Relaxed surfaces of Mg3VO4 (P2/c)

Miller indices refer to the conventional cell with roughly a = 5.2 Å, b = 6.0 Å, c = 5.2 Å, beta = 109.5°. A slab's termination, or an adsorbate's site, needn't be the most stable one. Unless it was free, the lattice is the bulk crystal's, which may come from another functional.

A (121) slab with OH added as an adsorbate (1 H, 48 Mg, 65 O and 16 V atoms, net moment 1 μB), relaxed in r2SCAN with the first 64 atoms held:
130
Lattice="8.466 0 0 0.1393 16.8693 0 0 0 21.0069" pbc="T T F"
O 3.174 1.054 6.046
O 5.35 7.436 6
O 3.244 9.489 6.046
O 5.42 15.871 6
O 7.417 1.038 6.085
Mg 1.066 1.068 6.124
Mg 5.294 1.062 6.112
O 5.254 3.122 6.085
O 1.109 3.175 6.078
Mg 3.191 3.169 6.106
V 7.398 3.209 6.073
Mg 1.114 5.289 6.121
O 3.193 5.289 6.075
V 5.362 5.29 6.113
O 7.512 5.351 6.093
O 1.126 7.401 6.079
Mg 3.224 7.392 6.105
Mg 7.483 7.407 6.119
Mg 1.136 9.503 6.124
Mg 5.364 9.496 6.112
O 7.486 9.473 6.085
O 1.178 11.609 6.078
Mg 3.26 11.603 6.106
O 5.324 11.557 6.085
V 7.468 11.644 6.073
Mg 1.183 13.724 6.121
O 3.262 13.724 6.075
V 5.431 13.725 6.113
O 7.581 13.786 6.093
O 1.195 15.836 6.079
Mg 3.293 15.826 6.105
Mg 7.553 15.841 6.119
V 3.21 1.049 8.214
O 1.045 1.058 8.209
O 5.352 1.089 8.211
Mg 7.422 1.056 8.188
Mg 1.079 3.164 8.185
O 3.195 3.201 8.162
Mg 5.315 3.157 8.19
O 7.435 3.168 8.194
O 5.339 5.226 8.216
O 1.102 5.267 8.197
Mg 3.212 5.268 8.188
Mg 7.464 5.276 8.199
O 3.187 7.335 8.202
Mg 1.115 7.38 8.19
V 5.325 7.379 8.155
O 7.489 7.381 8.21
O 1.114 9.493 8.209
V 3.279 9.484 8.214
O 5.421 9.524 8.211
Mg 7.492 9.49 8.188
Mg 1.149 11.598 8.185
O 3.264 11.635 8.162
Mg 5.384 11.592 8.19
O 7.505 11.602 8.194
O 1.172 13.701 8.197
Mg 3.281 13.703 8.188
O 5.408 13.661 8.216
Mg 7.534 13.71 8.199
Mg 1.185 15.814 8.19
O 3.256 15.77 8.202
V 5.395 15.814 8.155
O 7.559 15.815 8.21
Mg 1.058 1.042 10.319
O 3.183 0.999 10.347
Mg 5.313 1.037 10.323
O 7.417 1.03 10.338
O 1.035 3.108 10.291
V 3.175 3.146 10.29
O 5.336 3.141 10.292
Mg 7.426 3.128 10.304
Mg 5.339 5.247 10.317
O 7.431 5.246 10.298
O 3.267 5.297 10.307
O 1.116 7.406 10.293
Mg 3.243 7.364 10.321
O 5.353 7.364 10.311
Mg 7.456 7.357 10.308
O 3.261 9.434 10.346
Mg 1.141 9.477 10.318
Mg 5.376 9.471 10.324
O 7.486 9.467 10.314
O 1.104 11.548 10.297
V 3.247 11.587 10.295
O 5.411 11.581 10.301
Mg 7.499 11.581 10.32
O 3.339 13.735 10.308
Mg 5.41 13.698 10.318
O 7.503 13.698 10.299
O 1.189 15.841 10.289
Mg 3.314 15.805 10.315
O 5.417 15.803 10.304
Mg 7.523 15.811 10.289
V 1.128 5.252 10.352
V 1.2 13.694 10.351
O 7.49 15.807 12.35
Mg 3.196 1.031 12.403
O 5.283 1.026 12.403
O 1.107 1.07 12.424
Mg 1.093 3.128 12.39
Mg 5.311 3.115 12.391
O 7.434 3.086 12.368
Mg 3.23 5.234 12.403
O 5.338 5.216 12.429
Mg 7.435 5.215 12.382
V 1.09 7.338 12.396
O 3.263 7.337 12.433
Mg 5.343 7.341 12.388
O 7.409 7.279 12.412
V 7.523 9.426 12.435
O 1.202 9.511 12.422
Mg 3.266 9.466 12.403
O 5.346 9.461 12.429
Mg 1.16 11.577 12.396
Mg 5.394 11.572 12.386
O 7.506 11.603 12.419
Mg 3.305 13.685 12.405
O 5.416 13.69 12.43
Mg 7.512 13.678 12.381
V 1.17 15.79 12.39
O 3.329 15.785 12.432
Mg 5.409 15.801 12.393
O 3.204 3.138 12.459
O 1.088 5.183 12.506
O 3.284 11.59 12.463
O 1.167 13.644 12.503
V 7.438 0.998 12.597
O 7.393 0.995 14.447
H 8.264 1.027 14.858

A (121) slab (48 Mg, 64 O and 16 V atoms), relaxed in r2SCAN with the first 64 atoms held:
128
Lattice="8.466 0 0 0.1393 16.8693 0 0 0 21.0069" pbc="T T F"
O 3.174 1.054 6.046
O 5.35 7.436 6
O 3.244 9.489 6.046
O 5.42 15.871 6
O 7.417 1.038 6.085
Mg 1.066 1.068 6.124
Mg 5.294 1.062 6.112
O 5.254 3.122 6.085
O 1.109 3.175 6.078
Mg 3.191 3.169 6.106
V 7.398 3.209 6.073
Mg 1.114 5.289 6.121
O 3.193 5.289 6.075
V 5.362 5.29 6.113
O 7.512 5.351 6.093
O 1.126 7.401 6.079
Mg 3.224 7.392 6.105
Mg 7.483 7.407 6.119
Mg 1.136 9.503 6.124
Mg 5.364 9.496 6.112
O 7.486 9.473 6.085
O 1.178 11.609 6.078
Mg 3.26 11.603 6.106
O 5.324 11.557 6.085
V 7.468 11.644 6.073
Mg 1.183 13.724 6.121
O 3.262 13.724 6.075
V 5.431 13.725 6.113
O 7.581 13.786 6.093
O 1.195 15.836 6.079
Mg 3.293 15.826 6.105
Mg 7.553 15.841 6.119
V 3.21 1.049 8.214
O 1.045 1.058 8.209
O 5.352 1.089 8.211
Mg 7.422 1.056 8.188
Mg 1.079 3.164 8.185
O 3.195 3.201 8.162
Mg 5.315 3.157 8.19
O 7.435 3.168 8.194
O 5.339 5.226 8.216
O 1.102 5.267 8.197
Mg 3.212 5.268 8.188
Mg 7.464 5.276 8.199
O 3.187 7.335 8.202
Mg 1.115 7.38 8.19
V 5.325 7.379 8.155
O 7.489 7.381 8.21
O 1.114 9.493 8.209
V 3.279 9.484 8.214
O 5.421 9.524 8.211
Mg 7.492 9.49 8.188
Mg 1.149 11.598 8.185
O 3.264 11.635 8.162
Mg 5.384 11.592 8.19
O 7.505 11.602 8.194
O 1.172 13.701 8.197
Mg 3.281 13.703 8.188
O 5.408 13.661 8.216
Mg 7.534 13.71 8.199
Mg 1.185 15.814 8.19
O 3.256 15.77 8.202
V 5.395 15.814 8.155
O 7.559 15.815 8.21
Mg 1.07 1.043 10.316
O 3.19 0.999 10.344
Mg 5.306 1.036 10.322
O 7.416 1.032 10.313
O 1.033 3.111 10.296
O 5.34 3.142 10.298
Mg 7.429 3.144 10.319
V 3.175 3.15 10.293
O 3.268 5.299 10.304
Mg 5.339 5.255 10.317
O 7.431 5.254 10.297
O 1.116 7.408 10.291
Mg 3.243 7.367 10.319
O 5.353 7.368 10.31
Mg 7.456 7.359 10.307
O 3.26 9.433 10.345
Mg 1.14 9.477 10.316
Mg 5.375 9.471 10.322
O 7.486 9.467 10.313
O 1.103 11.545 10.296
V 3.245 11.585 10.293
O 5.41 11.576 10.298
Mg 7.499 11.579 10.318
O 3.338 13.734 10.305
Mg 5.409 13.689 10.317
O 7.501 13.688 10.297
O 1.185 15.843 10.291
Mg 3.312 15.801 10.319
O 5.422 15.802 10.31
Mg 7.525 15.793 10.308
V 1.129 5.256 10.352
V 1.199 13.69 10.352
Mg 3.195 1.031 12.4
O 5.276 1.025 12.429
V 7.453 0.991 12.434
O 1.131 1.078 12.422
Mg 1.091 3.139 12.394
Mg 5.319 3.132 12.383
O 7.435 3.162 12.422
Mg 3.231 5.243 12.401
O 5.329 5.233 12.428
Mg 7.438 5.228 12.388
V 1.093 7.344 12.394
O 3.262 7.345 12.432
Mg 5.341 7.345 12.385
O 7.409 7.283 12.414
V 7.523 9.425 12.434
O 1.2 9.512 12.422
Mg 3.264 9.466 12.401
O 5.346 9.46 12.429
Mg 1.161 11.573 12.395
Mg 5.388 11.566 12.383
O 7.504 11.596 12.421
Mg 3.301 13.677 12.401
O 5.398 13.667 12.428
Mg 7.507 13.662 12.388
O 7.479 15.717 12.414
V 1.163 15.779 12.394
O 3.332 15.78 12.432
Mg 5.411 15.78 12.386
O 3.211 3.146 12.461
O 1.104 5.198 12.507
O 3.28 11.58 12.461
O 1.174 13.632 12.507

A (121) slab (48 Mg, 64 O and 16 V atoms), relaxed in HSE06+D4 with the first 64 atoms held:
128
Lattice="8.466 0 0 0.1393 16.8693 0 0 0 21.0069" pbc="T T F"
O 3.174 1.054 6.046
O 5.35 7.436 6
O 3.244 9.489 6.046
O 5.42 15.871 6
O 7.417 1.038 6.085
Mg 1.066 1.068 6.124
Mg 5.294 1.062 6.112
O 5.254 3.122 6.085
O 1.109 3.175 6.078
Mg 3.191 3.169 6.106
V 7.398 3.209 6.073
Mg 1.114 5.289 6.121
O 3.193 5.289 6.075
V 5.362 5.29 6.113
O 7.512 5.351 6.093
O 1.126 7.401 6.079
Mg 3.224 7.392 6.105
Mg 7.483 7.407 6.119
Mg 1.136 9.503 6.124
Mg 5.364 9.496 6.112
O 7.486 9.473 6.085
O 1.178 11.609 6.078
Mg 3.26 11.603 6.106
O 5.324 11.557 6.085
V 7.468 11.644 6.073
Mg 1.183 13.724 6.121
O 3.262 13.724 6.075
V 5.431 13.725 6.113
O 7.581 13.786 6.093
O 1.195 15.836 6.079
Mg 3.293 15.826 6.105
Mg 7.553 15.841 6.119
V 3.21 1.049 8.214
O 1.045 1.058 8.209
O 5.352 1.089 8.211
Mg 7.422 1.056 8.188
Mg 1.079 3.164 8.185
O 3.195 3.201 8.162
Mg 5.315 3.157 8.19
O 7.435 3.168 8.194
O 5.339 5.226 8.216
O 1.102 5.267 8.197
Mg 3.212 5.268 8.188
Mg 7.464 5.276 8.199
O 3.187 7.335 8.202
Mg 1.115 7.38 8.19
V 5.325 7.379 8.155
O 7.489 7.381 8.21
O 1.114 9.493 8.209
V 3.279 9.484 8.214
O 5.421 9.524 8.211
Mg 7.492 9.49 8.188
Mg 1.149 11.598 8.185
O 3.264 11.635 8.162
Mg 5.384 11.592 8.19
O 7.505 11.602 8.194
O 1.172 13.701 8.197
Mg 3.281 13.703 8.188
O 5.408 13.661 8.216
Mg 7.534 13.71 8.199
Mg 1.185 15.814 8.19
O 3.256 15.77 8.202
V 5.395 15.814 8.155
O 7.559 15.815 8.21
Mg 1.068 1.044 10.299
O 3.191 1.002 10.325
Mg 5.308 1.039 10.304
O 7.415 1.036 10.289
O 1.039 3.115 10.277
O 5.342 3.144 10.278
Mg 7.43 3.147 10.296
V 3.183 3.151 10.281
V 1.122 5.26 10.327
O 3.263 5.298 10.285
Mg 5.338 5.258 10.297
O 7.429 5.258 10.277
O 1.116 7.409 10.276
Mg 3.241 7.368 10.302
O 5.352 7.371 10.291
Mg 7.457 7.364 10.289
O 3.26 9.437 10.325
Mg 1.137 9.479 10.299
Mg 5.378 9.474 10.304
O 7.485 9.471 10.289
O 1.109 11.549 10.277
V 3.253 11.585 10.281
O 5.411 11.579 10.278
Mg 7.499 11.582 10.296
V 1.191 13.695 10.327
O 3.333 13.733 10.285
Mg 5.408 13.693 10.297
O 7.498 13.693 10.277
O 1.185 15.844 10.276
Mg 3.311 15.803 10.302
O 5.421 15.806 10.291
Mg 7.526 15.799 10.289
Mg 5.317 3.141 12.344
Mg 7.436 5.235 12.348
Mg 5.342 7.35 12.346
Mg 5.387 11.575 12.344
Mg 7.506 13.669 12.348
Mg 5.411 15.785 12.346
Mg 3.194 1.038 12.364
O 5.274 1.034 12.397
V 7.44 1.01 12.399
O 1.125 1.082 12.395
Mg 1.091 3.145 12.358
O 3.212 3.152 12.435
O 7.432 3.171 12.389
Mg 3.233 5.246 12.364
O 5.328 5.239 12.392
V 1.103 7.348 12.374
O 3.265 7.35 12.402
O 7.413 7.295 12.384
V 7.51 9.445 12.399
O 1.195 9.517 12.395
Mg 3.264 9.472 12.364
O 5.343 9.469 12.397
Mg 1.161 11.579 12.358
O 3.282 11.587 12.435
O 7.501 11.606 12.389
Mg 3.302 13.681 12.364
O 5.398 13.674 12.392
O 7.483 15.73 12.384
V 1.172 15.783 12.374
O 3.335 15.784 12.402
O 1.106 5.203 12.471
O 1.176 13.638 12.471

A (121) slab with OH added as an adsorbate (1 H, 48 Mg, 65 O and 16 V atoms, net moment 1 μB), relaxed in HSE06+D4 with the first 64 atoms held:
130
Lattice="8.466 0 0 0.1393 16.8693 0 0 0 21.0069" pbc="T T F"
O 3.174 1.054 6.046
O 5.35 7.436 6
O 3.244 9.489 6.046
O 5.42 15.871 6
O 7.417 1.038 6.085
Mg 1.066 1.068 6.124
Mg 5.294 1.062 6.112
O 5.254 3.122 6.085
O 1.109 3.175 6.078
Mg 3.191 3.169 6.106
V 7.398 3.209 6.073
Mg 1.114 5.289 6.121
O 3.193 5.289 6.075
V 5.362 5.29 6.113
O 7.512 5.351 6.093
O 1.126 7.401 6.079
Mg 3.224 7.392 6.105
Mg 7.483 7.407 6.119
Mg 1.136 9.503 6.124
Mg 5.364 9.496 6.112
O 7.486 9.473 6.085
O 1.178 11.609 6.078
Mg 3.26 11.603 6.106
O 5.324 11.557 6.085
V 7.468 11.644 6.073
Mg 1.183 13.724 6.121
O 3.262 13.724 6.075
V 5.431 13.725 6.113
O 7.581 13.786 6.093
O 1.195 15.836 6.079
Mg 3.293 15.826 6.105
Mg 7.553 15.841 6.119
V 3.21 1.049 8.214
O 1.045 1.058 8.209
O 5.352 1.089 8.211
Mg 7.422 1.056 8.188
Mg 1.079 3.164 8.185
O 3.195 3.201 8.162
Mg 5.315 3.157 8.19
O 7.435 3.168 8.194
O 5.339 5.226 8.216
O 1.102 5.267 8.197
Mg 3.212 5.268 8.188
Mg 7.464 5.276 8.199
O 3.187 7.335 8.202
Mg 1.115 7.38 8.19
V 5.325 7.379 8.155
O 7.489 7.381 8.21
O 1.114 9.493 8.209
V 3.279 9.484 8.214
O 5.421 9.524 8.211
Mg 7.492 9.49 8.188
Mg 1.149 11.598 8.185
O 3.264 11.635 8.162
Mg 5.384 11.592 8.19
O 7.505 11.602 8.194
O 1.172 13.701 8.197
Mg 3.281 13.703 8.188
O 5.408 13.661 8.216
Mg 7.534 13.71 8.199
Mg 1.185 15.814 8.19
O 3.256 15.77 8.202
V 5.395 15.814 8.155
O 7.559 15.815 8.21
Mg 1.057 1.043 10.301
O 3.183 1.003 10.328
Mg 5.313 1.04 10.304
O 7.416 1.036 10.326
O 1.042 3.113 10.272
V 3.182 3.148 10.278
O 5.336 3.145 10.272
Mg 7.427 3.133 10.281
V 1.12 5.256 10.326
O 3.262 5.296 10.289
Mg 5.338 5.251 10.297
O 7.429 5.251 10.279
O 1.116 7.406 10.28
Mg 3.242 7.366 10.305
O 5.352 7.367 10.294
Mg 7.457 7.363 10.291
O 3.261 9.437 10.328
Mg 1.138 9.478 10.301
Mg 5.378 9.474 10.306
O 7.486 9.471 10.292
O 1.11 11.551 10.28
V 3.254 11.588 10.283
O 5.412 11.584 10.282
Mg 7.5 11.584 10.298
V 1.192 13.698 10.326
O 3.334 13.735 10.29
Mg 5.41 13.701 10.298
O 7.501 13.702 10.28
O 1.19 15.843 10.273
Mg 3.312 15.806 10.3
O 5.416 15.806 10.287
Mg 7.525 15.814 10.273
O 7.431 3.09 12.334
Mg 7.435 5.223 12.344
Mg 5.392 11.582 12.35
Mg 7.512 13.685 12.344
O 7.494 15.823 12.32
Mg 3.195 1.037 12.366
O 5.287 1.037 12.366
O 1.094 1.078 12.391
Mg 1.094 3.134 12.353
O 3.204 3.141 12.434
Mg 5.308 3.124 12.352
Mg 3.232 5.237 12.368
O 5.339 5.22 12.396
V 1.1 7.343 12.378
O 3.267 7.34 12.407
Mg 5.344 7.345 12.351
O 7.414 7.291 12.385
V 7.51 9.445 12.402
O 1.196 9.515 12.398
Mg 3.265 9.473 12.369
O 5.343 9.469 12.401
Mg 1.16 11.584 12.362
O 3.285 11.597 12.439
O 7.503 11.612 12.39
Mg 3.306 13.691 12.37
O 5.416 13.696 12.398
V 1.179 15.795 12.372
O 3.335 15.793 12.405
Mg 5.411 15.807 12.356
O 1.088 5.187 12.473
O 1.167 13.65 12.471
V 7.424 1.018 12.557
O 7.374 0.99 14.4
H 8.225 1.07 14.835

A (121) slab with H2O added as an adsorbate (2 H, 48 Mg, 65 O and 16 V atoms), relaxed in r2SCAN+U with the first 32 atoms held:
131
Lattice="8.4786 0 0 0.1004 16.9125 0 0 0 21.0114" pbc="T T F"
O 3.174 1.053 6.04
O 5.335 7.454 6.006
O 3.223 9.509 6.041
O 5.388 15.912 6.007
O 7.427 1.03 6.088
Mg 1.065 1.062 6.128
Mg 5.296 1.061 6.115
O 5.255 3.124 6.083
O 1.109 3.174 6.079
Mg 3.185 3.172 6.108
V 7.415 3.198 6.064
Mg 1.099 5.301 6.125
O 3.175 5.301 6.072
V 5.342 5.301 6.086
O 7.507 5.358 6.091
O 1.108 7.418 6.085
Mg 3.205 7.409 6.11
Mg 7.476 7.42 6.124
Mg 1.115 9.517 6.128
Mg 5.346 9.517 6.115
O 7.475 9.485 6.088
O 1.158 11.629 6.08
Mg 3.235 11.628 6.109
O 5.305 11.581 6.08
V 7.465 11.654 6.064
Mg 1.149 13.758 6.124
O 3.225 13.757 6.072
V 5.392 13.755 6.086
O 7.557 13.814 6.091
O 1.159 15.874 6.084
Mg 3.255 15.867 6.109
Mg 7.525 15.877 6.124
O 1.038 1.062 8.214
V 3.202 1.054 8.211
O 5.353 1.096 8.216
Mg 7.429 1.057 8.198
Mg 1.069 3.17 8.188
O 3.19 3.212 8.166
Mg 5.318 3.166 8.189
O 7.437 3.177 8.199
O 5.332 5.239 8.21
O 1.087 5.28 8.193
Mg 3.202 5.282 8.188
Mg 7.459 5.285 8.198
Mg 1.096 7.398 8.196
O 3.172 7.354 8.206
V 5.323 7.399 8.167
O 7.487 7.397 8.217
O 1.085 9.516 8.213
V 3.249 9.511 8.21
Mg 7.478 9.515 8.194
O 5.402 9.551 8.213
Mg 1.12 11.628 8.187
Mg 5.366 11.624 8.189
O 7.487 11.632 8.196
O 3.24 11.667 8.164
O 1.138 13.736 8.191
Mg 3.252 13.739 8.188
O 5.382 13.697 8.208
Mg 7.509 13.744 8.197
O 3.224 15.811 8.206
Mg 1.147 15.854 8.197
V 5.374 15.856 8.169
O 7.538 15.854 8.215
Mg 1.06 1.046 10.328
Mg 5.318 1.04 10.333
O 7.424 1.038 10.316
O 1.024 3.123 10.305
Mg 7.431 3.149 10.327
V 3.178 3.161 10.303
O 5.347 3.152 10.306
V 1.106 5.274 10.346
O 3.256 5.319 10.307
Mg 5.333 5.279 10.314
O 7.42 5.27 10.303
O 1.096 7.432 10.306
Mg 3.226 7.392 10.324
O 5.342 7.393 10.321
Mg 7.449 7.387 10.316
Mg 1.113 9.506 10.324
O 3.239 9.46 10.349
Mg 5.359 9.502 10.325
O 7.47 9.495 10.317
O 1.076 11.576 10.299
V 3.229 11.618 10.303
O 5.393 11.61 10.299
Mg 7.479 11.614 10.319
V 1.157 13.729 10.344
Mg 5.383 13.729 10.316
O 7.47 13.727 10.295
O 3.307 13.774 10.306
Mg 3.277 15.846 10.327
Mg 7.502 15.843 10.319
O 1.152 15.886 10.306
O 5.391 15.853 10.325
O 3.2 1.007 10.351
Mg 3.186 1.038 12.407
O 1.138 1.097 12.421
Mg 1.092 3.155 12.397
Mg 5.297 3.173 12.367
Mg 3.219 5.271 12.403
O 5.318 5.261 12.428
Mg 7.432 5.262 12.39
O 7.401 7.317 12.424
V 1.086 7.377 12.428
O 3.253 7.374 12.442
Mg 5.329 7.377 12.389
O 1.174 9.549 12.434
Mg 3.243 9.503 12.405
O 5.321 9.499 12.435
Mg 1.132 11.613 12.399
Mg 5.363 11.611 12.385
O 7.482 11.642 12.426
Mg 3.269 13.719 12.404
O 5.369 13.705 12.427
Mg 7.484 13.706 12.388
V 1.129 15.835 12.433
O 3.307 15.826 12.441
Mg 5.382 15.811 12.389
O 7.448 15.757 12.409
O 5.261 1.048 12.488
V 7.452 1.008 12.495
O 3.207 3.171 12.472
O 7.425 3.199 12.472
O 1.093 5.218 12.509
V 7.492 9.478 12.45
O 3.255 11.618 12.472
O 1.143 13.672 12.504
H 6.133 1.217 14.487
H 7.221 2.289 14.551
O 7.077 1.339 14.688

A (121) slab with H2O added as an adsorbate (2 H, 48 Mg, 65 O and 16 V atoms), relaxed in r2SCAN+U with the first 32 atoms held:
131
Lattice="8.4786 0 0 0.1004 16.9125 0 0 0 21.0114" pbc="T T F"
O 3.174 1.053 6.04
O 5.335 7.454 6.006
O 3.223 9.509 6.041
O 5.388 15.912 6.007
O 7.427 1.03 6.088
Mg 1.065 1.062 6.128
Mg 5.296 1.061 6.115
O 5.255 3.124 6.083
O 1.109 3.174 6.079
Mg 3.185 3.172 6.108
V 7.415 3.198 6.064
Mg 1.099 5.301 6.125
O 3.175 5.301 6.072
V 5.342 5.301 6.086
O 7.507 5.358 6.091
O 1.108 7.418 6.085
Mg 3.205 7.409 6.11
Mg 7.476 7.42 6.124
Mg 1.115 9.517 6.128
Mg 5.346 9.517 6.115
O 7.475 9.485 6.088
O 1.158 11.629 6.08
Mg 3.235 11.628 6.109
O 5.305 11.581 6.08
V 7.465 11.654 6.064
Mg 1.149 13.758 6.124
O 3.225 13.757 6.072
V 5.392 13.755 6.086
O 7.557 13.814 6.091
O 1.159 15.874 6.084
Mg 3.255 15.867 6.109
Mg 7.525 15.877 6.124
O 1.039 1.061 8.214
V 3.202 1.054 8.212
O 5.354 1.095 8.216
Mg 7.43 1.058 8.198
Mg 1.069 3.171 8.188
O 3.191 3.211 8.167
Mg 5.317 3.166 8.189
O 7.437 3.177 8.198
O 5.332 5.239 8.209
O 1.088 5.28 8.193
Mg 3.201 5.282 8.188
Mg 7.459 5.286 8.198
Mg 1.096 7.398 8.196
O 3.172 7.354 8.206
V 5.322 7.399 8.167
O 7.486 7.397 8.216
O 1.085 9.516 8.213
V 3.249 9.511 8.21
Mg 7.478 9.515 8.194
O 5.402 9.551 8.213
Mg 1.12 11.628 8.187
Mg 5.366 11.624 8.188
O 7.487 11.632 8.196
O 3.24 11.667 8.164
O 1.138 13.736 8.191
Mg 3.252 13.739 8.188
O 5.382 13.697 8.208
Mg 7.509 13.744 8.197
O 3.224 15.811 8.207
Mg 1.147 15.854 8.197
V 5.374 15.856 8.17
O 7.538 15.854 8.216
Mg 1.06 1.047 10.328
Mg 5.319 1.041 10.332
O 7.426 1.04 10.318
O 1.026 3.123 10.303
Mg 7.432 3.149 10.327
V 3.178 3.161 10.305
O 5.344 3.15 10.307
V 1.105 5.274 10.345
O 3.256 5.319 10.307
Mg 5.332 5.28 10.313
O 7.419 5.273 10.299
O 1.096 7.432 10.306
Mg 3.226 7.392 10.325
O 5.341 7.393 10.321
Mg 7.449 7.387 10.315
Mg 1.112 9.505 10.324
O 3.238 9.46 10.348
Mg 5.358 9.502 10.325
O 7.47 9.495 10.317
O 1.076 11.576 10.299
V 3.229 11.618 10.303
O 5.393 11.609 10.299
Mg 7.479 11.613 10.318
V 1.156 13.729 10.344
Mg 5.383 13.728 10.315
O 7.47 13.726 10.294
O 3.307 13.773 10.306
Mg 3.276 15.846 10.328
Mg 7.503 15.844 10.32
O 1.152 15.887 10.306
O 5.391 15.854 10.327
O 3.202 1.006 10.354
Mg 3.181 1.039 12.408
O 1.137 1.094 12.424
Mg 1.082 3.155 12.399
Mg 5.304 3.181 12.369
O 7.423 3.198 12.444
Mg 3.217 5.27 12.403
O 5.317 5.262 12.428
Mg 7.433 5.258 12.387
O 7.4 7.316 12.423
V 1.085 7.377 12.428
O 3.252 7.374 12.441
Mg 5.328 7.376 12.389
O 1.173 9.548 12.433
Mg 3.243 9.502 12.405
O 5.32 9.498 12.434
V 7.491 9.477 12.45
Mg 1.131 11.612 12.399
Mg 5.362 11.61 12.386
O 7.481 11.641 12.426
Mg 3.267 13.717 12.405
O 5.368 13.703 12.426
Mg 7.484 13.705 12.388
V 1.128 15.833 12.432
O 3.306 15.824 12.442
Mg 5.38 15.8 12.39
O 7.447 15.757 12.406
O 5.256 1.047 12.505
V 7.456 1.009 12.501
O 3.207 3.17 12.474
O 1.092 5.219 12.508
O 3.254 11.617 12.472
O 1.142 13.671 12.503
H 5.984 1.123 14.214
O 6.86 1.097 14.67
H 7.033 2.007 14.937

A (121) slab with NH3 added as an adsorbate (3 H, 48 Mg, 1 N, 64 O and 16 V atoms), relaxed in r2SCAN+U with the first 32 atoms held:
132
Lattice="8.4786 0 0 0.1004 16.9125 0 0 0 21.0114" pbc="T T F"
O 3.174 1.053 6.04
O 5.335 7.454 6.006
O 3.223 9.509 6.041
O 5.388 15.912 6.007
O 7.427 1.03 6.088
Mg 1.065 1.062 6.128
Mg 5.296 1.061 6.115
O 5.255 3.124 6.083
O 1.109 3.174 6.079
Mg 3.185 3.172 6.108
V 7.415 3.198 6.064
Mg 1.099 5.301 6.125
O 3.175 5.301 6.072
V 5.342 5.301 6.086
O 7.507 5.358 6.091
O 1.108 7.418 6.085
Mg 3.205 7.409 6.11
Mg 7.476 7.42 6.124
Mg 1.115 9.517 6.128
Mg 5.346 9.517 6.115
O 7.475 9.485 6.088
O 1.158 11.629 6.08
Mg 3.235 11.628 6.109
O 5.305 11.581 6.08
V 7.465 11.654 6.064
Mg 1.149 13.758 6.124
O 3.225 13.757 6.072
V 5.392 13.755 6.086
O 7.557 13.814 6.091
O 1.159 15.874 6.084
Mg 3.255 15.867 6.109
Mg 7.525 15.877 6.124
O 1.037 1.061 8.214
V 3.2 1.054 8.211
O 5.353 1.095 8.215
Mg 7.429 1.058 8.2
Mg 1.069 3.17 8.188
O 3.19 3.212 8.166
Mg 5.318 3.166 8.19
O 7.438 3.177 8.197
O 5.332 5.24 8.209
O 1.088 5.28 8.193
Mg 3.202 5.281 8.187
Mg 7.459 5.285 8.198
Mg 1.096 7.397 8.196
O 3.172 7.354 8.206
V 5.323 7.398 8.167
O 7.487 7.398 8.216
O 1.085 9.517 8.214
V 3.25 9.51 8.21
Mg 7.478 9.515 8.193
O 5.402 9.551 8.214
Mg 1.12 11.628 8.187
Mg 5.366 11.624 8.188
O 7.487 11.632 8.197
O 3.24 11.667 8.165
O 1.138 13.735 8.193
Mg 3.252 13.739 8.187
O 5.382 13.696 8.208
Mg 7.509 13.746 8.198
O 3.223 15.81 8.206
Mg 1.146 15.856 8.196
V 5.374 15.856 8.169
O 7.538 15.853 8.216
Mg 1.053 1.047 10.332
O 3.191 1.004 10.347
Mg 5.32 1.043 10.334
O 7.423 1.039 10.321
O 1.028 3.122 10.301
Mg 7.431 3.146 10.328
V 3.18 3.16 10.304
O 5.344 3.156 10.302
V 1.106 5.274 10.345
O 3.257 5.318 10.307
Mg 5.334 5.274 10.316
O 7.421 5.275 10.298
O 1.097 7.433 10.306
Mg 3.227 7.39 10.324
O 5.342 7.393 10.322
Mg 7.45 7.385 10.315
Mg 1.113 9.504 10.323
O 3.24 9.46 10.349
Mg 5.36 9.5 10.325
O 7.471 9.495 10.317
O 1.077 11.576 10.3
V 3.23 11.617 10.303
O 5.394 11.61 10.3
Mg 7.48 11.613 10.317
V 1.157 13.729 10.345
Mg 5.384 13.73 10.315
O 7.471 13.727 10.297
O 3.307 13.773 10.307
Mg 3.278 15.847 10.323
O 5.392 15.847 10.323
O 1.149 15.886 10.306
Mg 7.502 15.851 10.325
Mg 3.194 1.044 12.397
O 5.256 1.042 12.447
O 1.142 1.092 12.436
Mg 1.081 3.154 12.39
Mg 5.316 3.156 12.377
O 7.432 3.202 12.434
Mg 3.224 5.263 12.401
O 5.32 5.258 12.431
Mg 7.432 5.254 12.385
O 7.402 7.315 12.425
V 1.087 7.373 12.427
O 3.254 7.372 12.443
Mg 5.33 7.371 12.387
O 1.175 9.548 12.435
Mg 3.244 9.499 12.404
O 5.322 9.497 12.436
V 7.493 9.475 12.449
Mg 1.133 11.611 12.397
Mg 5.363 11.609 12.384
O 7.482 11.641 12.428
Mg 3.274 13.716 12.4
O 5.369 13.705 12.431
Mg 7.482 13.704 12.383
V 1.139 15.828 12.424
O 3.306 15.82 12.445
Mg 5.382 15.824 12.381
O 7.452 15.751 12.43
V 7.443 1.013 12.539
O 3.208 3.169 12.477
O 1.096 5.219 12.51
O 3.256 11.616 12.474
O 1.146 13.67 12.511
N 7.341 0.993 14.77
H 6.373 1.149 15.03
H 7.624 0.105 15.171
H 7.897 1.718 15.208
